Relaxed structures from a DFT study of an interstitial O2 molecule in amorphous In-Zn oxide (In:Zn = 1:1)

They can include metastable forms and reference structures, such as a clean host or a free molecule. Learned potentials proposed many of the starting structures, and made any amorphous part.

A periodic cell (In36O92Zn36, net moment 2 μB), relaxed in r2SCAN:
164
Lattice="12.7562 0 0 0 12.7562 0 0 0 12.7562" pbc="T T T"
O 0.503 7.227 0.112
In 8.974 0.909 0.309
In 4.749 7.654 0.264
O 10.915 12.335 0.296
In 8.524 6.092 0.407
O 6.816 1.602 0.573
O 2.107 3.825 0.584
O 3.926 11.107 0.717
O 3.443 1.037 0.87
Zn 4.081 4.32 0.905
O 6.984 7.42 0.932
In 5.46 12.702 0.926
In 10.816 4.171 1.109
In 11.113 10.374 1.127
In 2.04 12.208 1.135
O 10.398 2.153 1.231
O 3.638 6.13 1.174
O 10.562 6.309 1.169
O 6.641 10.889 1.216
O 9.21 9.51 1.273
O 0.586 10.525 1.275
Zn 11.784 0.779 1.553
O 8.101 4.508 1.718
O 0.828 1.257 1.897
Zn 6.863 3.026 1.916
O 8.677 0.264 2.213
In 0.01 6.796 2.238
Zn 5.001 10.206 2.229
O 4.864 8.282 2.293
O 4.945 3.373 2.369
O 12.623 4.672 2.411
O 11.772 8.604 2.437
In 1.507 3.398 2.505
In 8.261 11.062 2.625
Zn 3.927 1.734 2.672
O 1.73 7.873 2.891
O 5.051 0.239 3.079
In 6.739 7.456 3.106
In 3.491 6.87 3.17
In 0.929 9.736 3.168
O 10.348 10.705 3.226
In 9.831 8.615 3.324
O 2.001 11.689 3.346
In 9.7 1.663 3.419
O 10.304 3.722 3.38
O 8.771 6.811 3.449
Zn 8.692 4.849 3.474
O 11.483 0.433 3.589
O 7.552 2.324 3.63
O 7.691 9.277 3.568
O 2.462 2.052 3.917
O 2.56 4.854 3.938
O 5.329 6.015 3.939
Zn 6.64 0.599 4.066
In 0.773 0.71 4.062
Zn 4.61 4.205 4.085
O 4.883 10.347 4.129
Zn 3.764 11.832 4.358
In 11.835 4.508 4.502
O 12.661 6.434 4.54
O 7.669 11.82 4.576
Zn 11.274 11.468 4.712
O 12.677 9.727 4.96
O 0.156 2.732 5.053
In 6.601 9.962 5.277
O 8.322 4.881 5.361
Zn 1.703 6.395 5.483
Zn 8.863 6.776 5.514
O 3.33 7.44 5.547
O 10.089 8.334 5.514
O 9.506 1.603 5.597
In 7.721 2.924 5.618
O 6.816 7.751 5.567
Zn 11.994 7.958 5.634
In 2.259 3.337 5.728
O 4.418 3.289 5.762
Zn 5.125 6.622 5.809
O 0.471 12.392 5.889
O 6.706 1.103 6.11
O 3.647 12.696 6.114
Zn 4.791 1.503 6.334
Zn 11.279 2.266 6.255
Zn 1.054 10.457 6.269
In 8.545 12.496 6.42
O 11.025 4.258 6.488
O 10.463 11.466 6.481
O 1.609 5.003 6.843
O 8.028 10.441 6.886
Zn 1.935 0.332 6.984
Zn 3.764 8.707 7.023
Zn 9.774 9.6 7.023
O 5.321 9.963 6.996
O 12.602 7.12 7.288
O 2.646 10.319 7.263
Zn 7.266 7.13 7.353
Zn 9.302 4.482 7.525
Zn 12.404 5.21 7.469
O 2.061 2.214 7.558
O 7.473 3.434 7.594
O 9.066 6.408 7.627
O 5.571 6.226 7.657
O 11.475 1.344 7.91
In 11.89 11.987 7.947
O 12.728 10.064 7.965
In 4.369 11.599 7.979
O 4.909 0.975 8.322
Zn 6.857 9.98 8.302
Zn 6.822 1.651 8.377
O 8.297 0.358 8.506
In 5.985 4.462 8.644
Zn 2.035 4.741 8.737
O 1.035 12.657 8.725
O 3.93 8.216 8.95
In 12.092 8.226 8.921
O 10.15 9.025 8.943
Zn 3.556 2.158 8.991
O 3.925 4.076 9.03
O 7.37 8.287 8.96
Zn 1.714 10.219 8.989
In 0.446 2.015 9.099
O 0.098 4.105 9.053
O 9.727 3.509 9.275
In 10.009 1.32 9.518
O 5.898 11.1 9.476
In 9.069 7.147 9.638
In 5.725 7.439 9.81
O 3.209 11.225 9.845
O 7.274 5.706 9.918
O 10.959 12.011 9.876
O 6.602 2.832 10.006
O 11.169 6.563 10.12
O 0.994 8.747 10.15
O 2.236 1.82 10.444
In 2.701 7.529 10.449
In 7.383 12.223 10.407
Zn 2.056 12.638 10.449
Zn 8.198 3.948 10.513
In 11.277 4.249 10.526
Zn 10.213 10.313 10.517
O 2.039 5.554 10.577
O 11.768 1.845 10.699
Zn 3.856 4.693 10.903
O 8.621 1.044 11.095
O 4.517 6.5 11.19
O 8.478 10.69 11.262
In 4.53 10.641 11.37
Zn 12.016 12.714 11.44
Zn 5.843 1.996 11.594
O 5.809 8.952 11.615
O 5.587 12.694 11.552
O 9.039 7.626 11.713
O 9.447 4.555 11.895
O 11.533 9.423 11.934
O 1.053 11.931 11.916
O 4.383 3.25 12.003
O 3.043 8.911 12.033
In 11.219 7.269 12.144
In 0.968 9.411 12.246
Zn 2.696 2.252 12.28
O 6.816 4.063 12.335
O 12.184 4.584 12.303
Zn 1.186 5.32 12.374
O 6.2 5.112 12.529
In 7.71 9.264 12.602

A periodic cell (In36O92Zn36, net moment 2 μB), relaxed in HSE06:
164
Lattice="12.7562 0 0 0 12.7562 0 0 0 12.7562" pbc="T T T"
O 0.47 7.147 0.15
In 4.731 7.659 0.246
In 8.953 0.937 0.325
O 10.906 12.32 0.319
In 8.536 6.074 0.423
O 6.814 1.624 0.578
O 2.088 3.8 0.602
O 3.942 11.113 0.69
O 3.452 1.031 0.885
Zn 4.035 4.297 0.938
O 7.001 7.425 0.905
In 5.466 12.713 0.928
In 10.849 4.155 1.083
In 11.124 10.356 1.104
In 2.046 12.21 1.122
O 10.394 2.158 1.223
O 3.661 6.132 1.176
O 10.554 6.27 1.167
O 0.62 10.47 1.215
O 6.663 10.918 1.22
O 9.215 9.523 1.267
Zn 11.767 0.765 1.578
O 7.989 4.567 1.752
O 0.807 1.273 1.937
Zn 6.831 3.029 1.951
O 8.689 0.269 2.219
Zn 5.035 10.215 2.22
In 0.008 6.778 2.28
O 4.879 8.292 2.261
O 4.916 3.37 2.399
O 12.622 4.662 2.408
O 11.771 8.585 2.429
In 1.48 3.373 2.514
In 8.283 11.066 2.621
Zn 3.923 1.718 2.692
O 1.731 7.873 2.877
O 5.068 0.234 3.076
In 3.51 6.899 3.144
In 6.75 7.462 3.055
In 0.923 9.733 3.145
O 10.37 10.695 3.215
In 9.834 8.625 3.325
O 1.99 11.677 3.311
In 9.698 1.668 3.426
O 10.303 3.72 3.361
O 8.768 6.831 3.441
Zn 8.706 4.86 3.472
O 11.472 0.441 3.61
O 7.567 2.325 3.642
O 7.687 9.278 3.553
O 2.446 2.056 3.921
O 2.548 4.875 3.941
O 5.335 6.049 3.923
Zn 6.664 0.588 4.064
In 0.768 0.706 4.058
Zn 4.581 4.239 4.093
O 4.904 10.348 4.122
Zn 3.765 11.818 4.354
In 11.825 4.49 4.496
O 12.657 6.408 4.536
O 7.697 11.811 4.576
Zn 11.271 11.469 4.72
O 12.716 9.706 4.949
O 0.153 2.734 5.041
In 6.615 9.963 5.269
O 8.363 4.867 5.376
Zn 1.75 6.342 5.428
Zn 8.821 6.809 5.5
O 3.343 7.452 5.535
O 10.1 8.341 5.501
O 9.505 1.6 5.598
In 7.734 2.916 5.621
O 6.853 7.764 5.593
Zn 12.003 7.942 5.632
In 2.248 3.325 5.728
O 4.389 3.273 5.746
Zn 5.147 6.654 5.793
O 0.482 12.389 5.87
O 6.713 1.101 6.099
O 3.642 12.683 6.113
Zn 4.794 1.49 6.323
Zn 11.28 2.261 6.265
Zn 1.038 10.46 6.295
In 8.548 12.495 6.424
O 11.042 4.253 6.476
O 10.473 11.475 6.5
O 1.613 4.997 6.83
O 8.03 10.449 6.883
Zn 1.927 0.33 6.984
Zn 3.76 8.725 7.018
Zn 9.775 9.602 7.017
O 5.32 9.987 6.981
O 12.581 7.127 7.305
O 2.642 10.328 7.296
Zn 7.256 7.123 7.39
O 2.044 2.212 7.546
Zn 9.3 4.51 7.483
Zn 12.416 5.213 7.458
O 7.446 3.436 7.579
O 5.566 6.218 7.644
O 9.062 6.429 7.639
O 11.477 1.331 7.919
O 12.73 10.074 7.998
In 4.364 11.599 7.986
In 11.885 11.985 7.983
O 4.9 0.969 8.311
Zn 6.844 9.981 8.29
Zn 6.816 1.655 8.381
O 8.299 0.363 8.508
In 5.984 4.468 8.634
Zn 2.037 4.727 8.729
O 1.03 12.664 8.734
O 3.956 8.214 8.946
In 12.102 8.222 8.938
O 10.171 9.024 8.948
Zn 3.551 2.168 8.964
O 0.101 4.103 9.047
O 3.937 4.083 9.018
O 7.368 8.301 8.982
Zn 1.712 10.224 9.024
In 0.444 2.018 9.101
O 9.73 3.513 9.243
In 9.997 1.327 9.512
O 5.901 11.119 9.469
In 9.077 7.168 9.636
In 5.735 7.445 9.821
O 7.261 5.716 9.899
O 3.21 11.235 9.882
O 10.967 12.023 9.9
O 6.604 2.842 10.007
O 11.16 6.56 10.126
O 1.002 8.72 10.172
O 2.24 1.865 10.417
In 2.729 7.52 10.417
In 7.4 12.203 10.415
Zn 8.21 3.974 10.466
In 11.265 4.229 10.504
Zn 10.227 10.314 10.522
Zn 2.06 12.668 10.457
O 2.05 5.564 10.569
O 11.736 1.89 10.671
Zn 3.856 4.685 10.892
O 8.642 0.998 11.107
O 4.532 6.498 11.176
O 8.471 10.648 11.237
In 4.556 10.668 11.374
Zn 11.996 0.028 11.472
Zn 5.841 1.995 11.587
O 5.798 8.969 11.626
O 5.62 12.685 11.562
O 9.036 7.6 11.713
O 9.429 4.539 11.907
O 4.378 3.257 12.013
O 3.03 8.842 12.049
O 11.551 9.358 11.953
O 1.05 12.223 11.994
In 11.19 7.218 12.145
Zn 2.697 2.233 12.279
O 6.764 4.143 12.325
O 12.171 4.569 12.269
Zn 1.182 5.271 12.349
In 0.966 9.187 12.329
O 6.147 5.136 12.572
In 7.718 9.252 12.602

A periodic cell (In36O92Zn36, charge -1, net moment 1 μB), relaxed in r2SCAN:
164
Lattice="12.7562 0 0 0 12.7562 0 0 0 12.7562" pbc="T T T"
In 8.336 5.963 0.042
O 0.414 7.017 0.17
In 4.638 7.703 0.26
O 10.918 12.308 0.333
In 8.988 0.99 0.39
O 2.087 3.831 0.573
O 6.901 7.372 0.619
O 6.783 1.609 0.787
O 3.901 11.121 0.782
O 3.483 1.091 0.889
Zn 4.051 4.473 0.928
O 10.242 6.044 0.92
In 5.449 12.697 0.957
In 10.956 4.086 1.173
In 11.075 10.347 1.156
O 6.64 10.894 1.216
In 2.078 12.27 1.181
O 3.564 6.218 1.331
O 9.159 9.516 1.265
O 0.527 10.624 1.335
O 10.554 2.057 1.407
Zn 11.866 0.642 1.611
O 7.451 5.015 1.936
O 0.879 1.252 1.979
Zn 6.692 3.205 1.968
O 5.007 8.29 2.247
O 8.671 0.238 2.285
In 0.216 6.818 2.271
O 11.711 8.476 2.344
Zn 5.079 10.201 2.27
O 12.685 4.674 2.406
In 1.595 3.388 2.531
O 4.782 3.443 2.495
In 8.253 10.992 2.623
Zn 3.957 1.72 2.728
In 6.877 7.19 2.762
O 1.808 8.029 2.861
O 5.083 0.226 3.125
In 3.575 7.082 3.24
In 0.956 9.835 3.182
O 10.348 10.642 3.245
O 10.27 3.787 3.341
In 9.828 8.567 3.342
In 9.756 1.651 3.446
O 2.05 11.721 3.383
Zn 8.643 4.821 3.455
O 8.859 6.754 3.534
O 7.635 9.132 3.493
O 11.522 0.371 3.644
O 7.603 2.425 3.596
Zn 6.778 0.597 3.949
O 5.373 6.079 3.926
O 2.511 2.051 4.022
In 0.804 0.712 4.131
O 2.52 4.832 4.077
Zn 4.529 4.331 4.188
O 4.894 10.282 4.168
Zn 3.826 11.809 4.372
In 11.839 4.547 4.463
O 12.739 6.454 4.514
O 7.685 11.742 4.575
Zn 11.262 11.435 4.729
O 12.673 9.743 4.938
O 0.133 2.742 5.029
In 6.655 9.879 5.275
O 3.303 7.547 5.446
O 8.42 4.828 5.464
Zn 1.774 6.353 5.5
O 10.119 8.33 5.539
O 9.516 1.607 5.603
In 7.729 2.883 5.644
Zn 8.792 6.827 5.565
Zn 5.247 6.982 5.615
Zn 12.019 7.959 5.615
In 2.193 3.335 5.799
O 7.027 7.789 5.775
O 0.501 12.38 5.931
O 6.686 1.066 5.989
O 4.463 3.413 5.978
O 3.646 12.689 6.1
Zn 4.801 1.473 6.302
Zn 11.295 2.29 6.29
Zn 1.077 10.448 6.258
O 11.103 4.297 6.437
In 8.513 12.468 6.439
O 10.448 11.469 6.486
O 1.664 5.029 6.926
O 8.011 10.427 6.941
Zn 1.957 0.304 7.042
Zn 9.771 9.604 7.011
O 5.337 9.836 7.02
Zn 3.741 8.633 7.104
O 2.68 10.312 7.244
O 12.618 7.151 7.273
Zn 9.351 4.507 7.38
O 5.293 6.421 7.425
Zn 12.459 5.251 7.456
Zn 7.169 6.934 7.545
O 2.014 2.188 7.58
O 7.161 3.432 7.572
O 9.001 6.363 7.749
In 5.355 4.427 7.817
O 11.472 1.318 7.904
O 0.01 10.073 7.925
In 4.413 11.547 7.943
In 11.898 11.979 7.951
O 4.85 0.945 8.27
Zn 6.728 1.642 8.437
Zn 6.874 9.827 8.351
O 8.26 0.396 8.478
O 1.032 12.664 8.769
Zn 1.945 4.759 8.893
In 12.147 8.272 8.92
O 10.173 9.047 8.907
Zn 3.522 2.087 9.037
O 12.711 4.076 9.016
O 3.719 8.176 9.033
Zn 1.78 10.2 8.977
O 9.632 3.411 9.068
O 3.764 4.016 9.091
O 7.292 8.128 9.131
In 0.395 2.015 9.156
O 5.925 11.096 9.407
In 9.973 1.297 9.526
O 6.28 5.375 9.674
In 9.191 7.234 9.697
In 5.5 7.409 9.838
O 3.229 11.255 9.843
Zn 7.813 4.058 9.928
O 10.948 11.949 9.855
O 6.512 2.626 10.068
O 11.321 6.71 10.166
O 0.972 8.879 10.185
In 11.043 4.466 10.331
In 7.347 12.234 10.4
O 2.256 1.824 10.516
O 1.676 5.661 10.535
Zn 10.176 10.294 10.525
Zn 2.063 12.652 10.466
In 2.532 7.477 10.618
O 11.733 1.73 10.698
Zn 4.79 4.606 10.728
O 9.026 5.348 10.792
O 8.669 0.897 11.158
O 8.415 10.644 11.169
O 4.351 6.47 11.325
In 4.519 10.696 11.391
Zn 11.952 12.676 11.444
O 5.703 8.991 11.585
O 5.598 12.625 11.608
O 9.113 7.838 11.727
Zn 6.101 2.091 11.801
O 1.065 11.922 11.938
O 11.558 9.474 11.976
O 11.973 4.359 12.144
O 2.94 8.953 12.107
O 4.631 3.4 12.178
In 0.95 9.694 12.186
Zn 2.901 2.376 12.257
Zn 0.993 5.144 12.266
In 11.181 7.336 12.254
O 7.752 3.814 12.359
In 7.67 9.274 12.543
O 8.924 3.289 12.732

A periodic cell (In36O92Zn36, charge -1, net moment 1 μB), relaxed in HSE06:
164
Lattice="12.7562 0 0 0 12.7562 0 0 0 12.7562" pbc="T T T"
In 8.337 5.974 0.029
O 0.377 6.962 0.201
In 4.627 7.718 0.251
In 8.98 0.983 0.408
O 10.924 12.283 0.356
O 2.083 3.826 0.593
O 6.913 7.376 0.606
O 6.785 1.611 0.802
O 3.91 11.128 0.765
O 3.482 1.079 0.883
Zn 4.038 4.478 0.936
O 10.231 6.006 0.884
In 5.454 12.704 0.955
In 10.973 4.076 1.161
In 11.086 10.325 1.171
O 6.658 10.924 1.23
In 2.087 12.261 1.177
O 3.59 6.236 1.341
O 9.154 9.545 1.262
O 0.54 10.598 1.344
O 10.537 2.063 1.404
Zn 11.847 0.641 1.628
O 7.45 5.03 1.95
O 0.876 1.229 1.973
Zn 6.689 3.213 2.004
O 5.025 8.307 2.222
O 8.683 0.243 2.3
In 0.203 6.817 2.288
O 11.662 8.435 2.324
Zn 5.116 10.214 2.274
O 12.683 4.662 2.403
In 1.581 3.377 2.534
O 4.773 3.443 2.497
In 8.268 10.997 2.632
Zn 3.957 1.714 2.72
In 6.884 7.183 2.736
O 1.796 8.019 2.876
O 5.097 0.232 3.119
In 3.596 7.135 3.22
In 1.001 9.844 3.185
O 10.356 10.632 3.248
O 10.281 3.787 3.338
In 9.816 8.572 3.353
O 2.069 11.716 3.369
In 9.755 1.663 3.451
Zn 8.659 4.83 3.462
O 8.844 6.767 3.54
O 7.635 9.134 3.491
O 7.617 2.437 3.62
O 11.518 0.386 3.656
O 5.364 6.098 3.902
Zn 6.793 0.598 3.953
O 2.497 2.045 4.004
In 0.806 0.705 4.113
O 2.494 4.802 4.085
Zn 4.498 4.351 4.175
O 4.915 10.288 4.171
Zn 3.846 11.816 4.378
In 11.852 4.529 4.453
O 12.736 6.432 4.51
O 7.701 11.739 4.582
Zn 11.263 11.44 4.731
O 12.702 9.73 4.917
O 0.14 2.733 5.018
In 6.667 9.886 5.277
O 3.313 7.553 5.42
O 8.442 4.817 5.481
Zn 1.804 6.321 5.463
O 10.128 8.333 5.534
O 9.517 1.607 5.604
Zn 8.777 6.844 5.567
Zn 5.264 6.998 5.588
Zn 12.027 7.949 5.609
In 7.744 2.878 5.665
In 2.182 3.322 5.796
O 7.032 7.81 5.801
O 0.51 12.382 5.904
O 6.697 1.065 5.985
O 4.433 3.404 5.966
O 3.65 12.683 6.111
Zn 4.812 1.468 6.311
Zn 11.304 2.276 6.289
Zn 1.059 10.457 6.271
O 11.138 4.289 6.423
In 8.513 12.47 6.449
O 10.45 11.48 6.494
O 1.673 5.024 6.918
O 8.013 10.438 6.943
Zn 1.947 0.304 7.035
Zn 9.771 9.608 7.009
O 5.335 9.854 7.017
Zn 3.743 8.641 7.104
O 12.597 7.155 7.287
O 2.676 10.314 7.254
Zn 9.406 4.542 7.356
Zn 12.484 5.248 7.45
O 5.284 6.401 7.378
O 1.989 2.186 7.575
O 7.1 3.423 7.562
Zn 7.147 6.918 7.564
In 5.312 4.429 7.787
O 8.988 6.37 7.765
O 11.471 1.309 7.911
O 12.75 10.079 7.928
In 4.412 11.547 7.95
In 11.884 11.976 7.973
O 4.837 0.942 8.274
Zn 6.868 9.831 8.349
O 8.267 0.41 8.486
Zn 6.713 1.645 8.457
O 1.024 12.656 8.766
Zn 1.94 4.755 8.901
In 12.147 8.271 8.926
O 10.18 9.034 8.91
Zn 3.498 2.083 9.029
O 12.709 4.074 9.026
O 3.73 8.148 9.03
Zn 1.771 10.215 8.977
O 9.651 3.427 9.051
O 3.759 4.007 9.082
O 7.278 8.127 9.139
In 0.382 2.012 9.16
O 5.934 11.122 9.399
In 9.97 1.31 9.532
O 6.251 5.387 9.637
In 9.187 7.242 9.705
Zn 7.804 4.087 9.846
In 5.5 7.417 9.854
O 3.237 11.256 9.857
O 10.94 11.931 9.858
O 6.56 2.619 10.094
O 11.316 6.719 10.182
O 0.971 8.88 10.18
In 11.029 4.497 10.324
In 7.359 12.235 10.411
O 2.244 1.816 10.515
O 1.691 5.675 10.541
Zn 10.162 10.282 10.524
Zn 2.048 12.647 10.467
In 2.536 7.486 10.612
O 11.733 1.698 10.684
Zn 4.781 4.617 10.713
O 9.005 5.36 10.779
O 8.393 10.62 11.148
O 8.708 0.854 11.179
O 4.36 6.486 11.328
In 4.542 10.723 11.39
Zn 11.925 12.658 11.453
O 5.693 9.011 11.603
O 5.625 12.612 11.619
O 9.123 7.847 11.73
Zn 6.11 2.133 11.825
O 1.067 11.912 11.949
O 11.576 9.461 11.997
O 11.962 4.31 12.121
O 2.91 8.93 12.117
O 4.617 3.417 12.169
In 0.952 9.711 12.176
Zn 2.898 2.379 12.26
Zn 0.971 5.132 12.256
In 11.178 7.338 12.268
O 7.756 3.829 12.407
In 7.675 9.278 12.549
O 8.9 3.287 12.713

A periodic cell (In36O90Zn36), relaxed in r2SCAN:
162
Lattice="12.7562 0 0 0 12.7562 0 0 0 12.7562" pbc="T T T"
In 8.423 6.008 0.161
O 0.461 7.078 0.154
In 4.657 7.681 0.274
O 10.921 12.34 0.333
In 8.993 0.852 0.354
O 2.113 3.842 0.566
O 6.859 1.57 0.656
O 6.897 7.303 0.777
O 3.889 11.141 0.78
O 3.48 1.103 0.893
Zn 4.094 4.436 0.919
O 10.377 6.177 1.024
In 5.456 12.695 0.959
In 10.9 4.153 1.249
In 11.072 10.376 1.17
In 2.055 12.285 1.176
O 10.39 2.144 1.276
O 3.607 6.181 1.314
O 9.154 9.508 1.3
O 0.525 10.623 1.333
O 6.628 10.885 1.257
O 8.072 4.446 1.524
Zn 11.81 0.782 1.576
Zn 6.787 3.059 1.907
O 0.847 1.297 1.956
O 8.683 0.232 2.275
In 0.168 6.822 2.256
O 4.899 8.338 2.276
Zn 4.99 10.249 2.28
O 12.687 4.685 2.425
O 11.731 8.52 2.385
In 1.593 3.41 2.514
O 4.916 3.442 2.466
Zn 3.971 1.761 2.709
In 8.249 11.026 2.663
In 6.769 7.456 2.903
O 1.783 8.002 2.865
O 5.08 0.252 3.111
In 3.516 6.992 3.235
In 0.929 9.816 3.184
In 9.825 8.561 3.318
O 10.349 10.657 3.258
In 9.715 1.664 3.434
O 10.31 3.761 3.383
Zn 8.646 4.818 3.362
O 8.722 6.764 3.395
O 2.025 11.736 3.372
O 11.497 0.429 3.608
O 7.585 2.382 3.62
O 7.672 9.228 3.588
O 5.395 6.085 3.901
Zn 6.709 0.6 4.046
O 2.519 2.079 3.995
O 2.583 4.858 4.043
In 0.789 0.738 4.109
Zn 4.591 4.305 4.17
O 4.906 10.339 4.189
Zn 3.785 11.834 4.373
In 11.861 4.539 4.505
O 12.731 6.45 4.532
O 7.683 11.789 4.622
Zn 11.272 11.47 4.726
O 12.662 9.726 4.956
O 0.158 2.744 5.057
In 6.631 9.941 5.335
O 8.389 4.857 5.352
Zn 1.74 6.387 5.545
Zn 8.733 6.795 5.467
O 3.295 7.536 5.465
O 10.071 8.262 5.515
O 9.514 1.604 5.611
In 7.749 2.903 5.639
Zn 5.201 6.936 5.633
Zn 11.992 7.951 5.623
O 6.981 7.79 5.713
In 2.224 3.352 5.793
O 0.475 12.378 5.9
O 4.499 3.432 5.98
O 6.685 1.105 6.067
O 3.639 12.702 6.105
Zn 4.782 1.486 6.33
Zn 11.294 2.274 6.286
Zn 1.06 10.443 6.269
O 11.067 4.277 6.462
O 10.455 11.434 6.49
In 8.545 12.471 6.464
O 1.644 5.023 6.925
Zn 1.936 0.304 7.018
Zn 9.761 9.565 7.012
O 8.015 10.42 6.973
Zn 3.727 8.647 7.106
O 5.33 9.844 7.062
O 2.668 10.322 7.249
O 12.582 7.13 7.285
Zn 9.335 4.486 7.424
Zn 12.433 5.227 7.485
O 5.332 6.428 7.457
Zn 7.203 7.005 7.501
O 2.035 2.188 7.566
O 7.255 3.475 7.576
O 8.965 6.314 7.827
O 11.47 1.303 7.903
In 5.42 4.43 7.85
O 0.003 10.051 7.947
In 4.4 11.555 7.973
In 11.895 11.959 7.963
O 4.855 0.937 8.293
Zn 6.749 1.646 8.396
Zn 6.877 9.835 8.391
O 8.271 0.384 8.496
O 1.028 12.665 8.755
Zn 1.958 4.756 8.894
In 12.115 8.247 8.935
O 10.142 9.011 8.935
Zn 3.526 2.098 9.032
O 12.725 4.063 9.037
O 3.701 8.173 9.035
Zn 1.784 10.148 8.988
In 0.41 2.006 9.138
O 9.65 3.422 9.119
O 3.789 4.027 9.083
O 7.289 8.124 9.145
In 9.989 1.298 9.52
O 5.923 11.086 9.451
O 6.32 5.358 9.705
In 9.148 7.158 9.752
In 5.489 7.372 9.796
O 3.222 11.229 9.851
O 10.943 11.956 9.87
O 6.51 2.621 10.044
Zn 7.833 4.017 9.988
O 11.254 6.65 10.18
O 0.947 8.842 10.204
In 11.077 4.379 10.401
In 7.358 12.244 10.402
O 2.259 1.811 10.506
O 1.669 5.65 10.541
Zn 10.164 10.291 10.524
Zn 2.062 12.636 10.456
In 2.533 7.463 10.635
O 11.743 1.758 10.696
Zn 4.806 4.6 10.739
O 8.655 0.981 11.139
O 9 5.146 11.067
O 4.362 6.466 11.318
O 8.444 10.705 11.264
In 4.514 10.664 11.401
Zn 11.975 12.687 11.437
O 5.736 8.972 11.639
O 5.586 12.63 11.604
Zn 6.012 1.98 11.715
O 9.072 7.801 11.75
O 1.059 11.92 11.934
O 11.537 9.481 11.99
O 2.963 8.961 12.098
Zn 2.883 2.371 12.247
O 4.645 3.36 12.161
O 11.965 4.392 12.23
In 11.219 7.348 12.233
In 0.951 9.665 12.207
Zn 1.004 5.158 12.287
In 7.663 9.278 12.583

A periodic cell (In36O92Zn36, charge -2), relaxed in r2SCAN:
164
Lattice="12.7562 0 0 0 12.7562 0 0 0 12.7562" pbc="T T T"
In 8.316 5.935 0.093
O 0.414 7.06 0.159
O 8.814 3.351 0.264
In 4.683 7.701 0.281
O 10.939 12.282 0.29
In 8.906 1.152 0.36
O 2.073 3.829 0.6
O 6.913 7.404 0.649
O 6.684 1.646 0.692
O 3.879 11.097 0.801
O 3.45 1.061 0.881
In 5.425 12.711 0.899
Zn 4.035 4.456 1.009
O 10.26 6.096 0.968
In 10.882 4.088 1.135
In 11.07 10.345 1.118
O 6.62 10.893 1.206
In 2.061 12.228 1.184
O 3.561 6.229 1.309
O 9.168 9.505 1.264
O 0.538 10.585 1.306
O 10.582 2.046 1.384
Zn 11.848 0.613 1.576
O 0.859 1.213 1.947
Zn 6.751 3.249 1.898
O 7.393 5.103 2.015
O 8.653 0.253 2.2
In 0.166 6.799 2.271
O 4.994 8.283 2.277
Zn 5.062 10.207 2.266
O 12.63 4.672 2.401
O 11.742 8.514 2.379
In 1.523 3.376 2.539
O 4.814 3.409 2.46
In 8.242 11.011 2.589
Zn 3.942 1.715 2.714
In 6.868 7.184 2.812
O 1.778 7.968 2.934
O 5.05 0.206 3.092
In 0.904 9.788 3.166
O 10.334 10.66 3.224
O 10.236 3.767 3.326
In 3.577 7.051 3.263
In 9.825 8.592 3.341
In 9.733 1.634 3.404
Zn 8.65 4.849 3.448
O 2.009 11.684 3.391
O 7.573 2.391 3.543
O 8.896 6.78 3.545
O 7.63 9.138 3.482
O 11.501 0.358 3.629
Zn 6.73 0.591 3.93
O 2.464 2.026 3.968
O 2.499 4.835 4.022
O 5.342 6.049 3.957
In 0.776 0.692 4.108
Zn 4.547 4.276 4.163
O 4.866 10.279 4.161
Zn 3.797 11.804 4.364
In 11.785 4.527 4.469
O 12.679 6.434 4.518
O 7.664 11.751 4.525
Zn 11.24 11.43 4.718
O 12.65 9.745 4.945
O 0.116 2.739 5.01
In 6.628 9.837 5.244
O 8.389 4.841 5.42
Zn 1.741 6.338 5.451
O 3.334 7.456 5.508
O 10.101 8.345 5.547
O 9.496 1.603 5.561
In 7.683 2.905 5.568
Zn 8.79 6.815 5.566
Zn 11.993 7.955 5.616
In 2.227 3.319 5.763
O 4.399 3.3 5.831
Zn 5.224 6.711 5.759
O 6.961 7.726 5.754
O 0.496 12.389 5.934
O 6.694 1.062 5.982
O 3.646 12.674 6.104
Zn 1.078 10.452 6.236
Zn 4.802 1.48 6.288
Zn 11.263 2.271 6.261
In 8.498 12.475 6.393
O 11.039 4.266 6.456
O 10.439 11.48 6.476
O 1.599 5.003 6.862
O 8.01 10.428 6.86
Zn 1.962 0.311 7.029
Zn 9.761 9.608 7.024
O 5.333 9.854 6.987
Zn 3.76 8.642 7.068
O 2.669 10.292 7.23
O 12.629 7.148 7.261
Zn 12.399 5.247 7.421
O 7.345 3.398 7.542
Zn 9.256 4.426 7.45
Zn 7.231 6.952 7.543
O 2.018 2.194 7.585
O 5.441 6.198 7.561
O 9.067 6.33 7.744
O 11.487 1.335 7.896
O 12.748 10.088 7.911
In 4.42 11.555 7.926
In 11.889 11.996 7.927
O 4.888 0.962 8.26
Zn 6.888 9.869 8.294
Zn 6.801 1.621 8.398
O 8.291 0.367 8.467
In 5.763 4.39 8.494
Zn 1.955 4.758 8.773
O 1.045 12.636 8.761
In 12.138 8.287 8.894
O 10.163 9.033 8.905
Zn 3.554 2.104 9.006
O 0.031 4.101 9.012
O 3.844 8.136 8.986
Zn 1.732 10.282 8.952
In 0.42 2.008 9.138
O 3.782 4.041 9.081
O 7.37 8.213 9.069
O 9.681 3.394 9.178
O 5.952 11.125 9.347
In 9.989 1.28 9.534
In 9.179 7.152 9.707
O 3.237 11.243 9.816
O 10.943 11.951 9.84
O 6.46 2.791 9.938
O 6.784 5.618 9.887
In 5.641 7.426 9.876
O 11.423 6.727 10.141
O 1.01 8.863 10.139
Zn 8.04 4.042 10.279
In 11.165 4.441 10.358
In 7.313 12.243 10.43
O 2.275 1.827 10.497
In 2.601 7.535 10.533
Zn 10.149 10.283 10.496
Zn 2.098 12.656 10.464
O 1.967 5.547 10.601
O 11.775 1.718 10.688
Zn 3.853 4.743 10.915
O 9.342 5.365 10.967
O 8.592 0.997 11.119
O 8.432 10.699 11.212
O 4.399 6.542 11.303
In 4.481 10.655 11.4
Zn 11.979 12.651 11.428
O 5.725 8.989 11.575
O 5.541 12.512 11.583
O 9.083 7.852 11.696
Zn 6.13 2.465 11.784
O 11.557 9.446 11.948
O 1.086 11.885 11.906
O 4.49 3.464 12.144
O 2.958 8.959 12.081
O 12.053 4.364 12.19
In 11.145 7.302 12.209
In 0.941 9.638 12.171
Zn 2.838 2.326 12.294
O 7.62 3.926 12.328
Zn 1.021 5.204 12.332
In 7.678 9.284 12.542
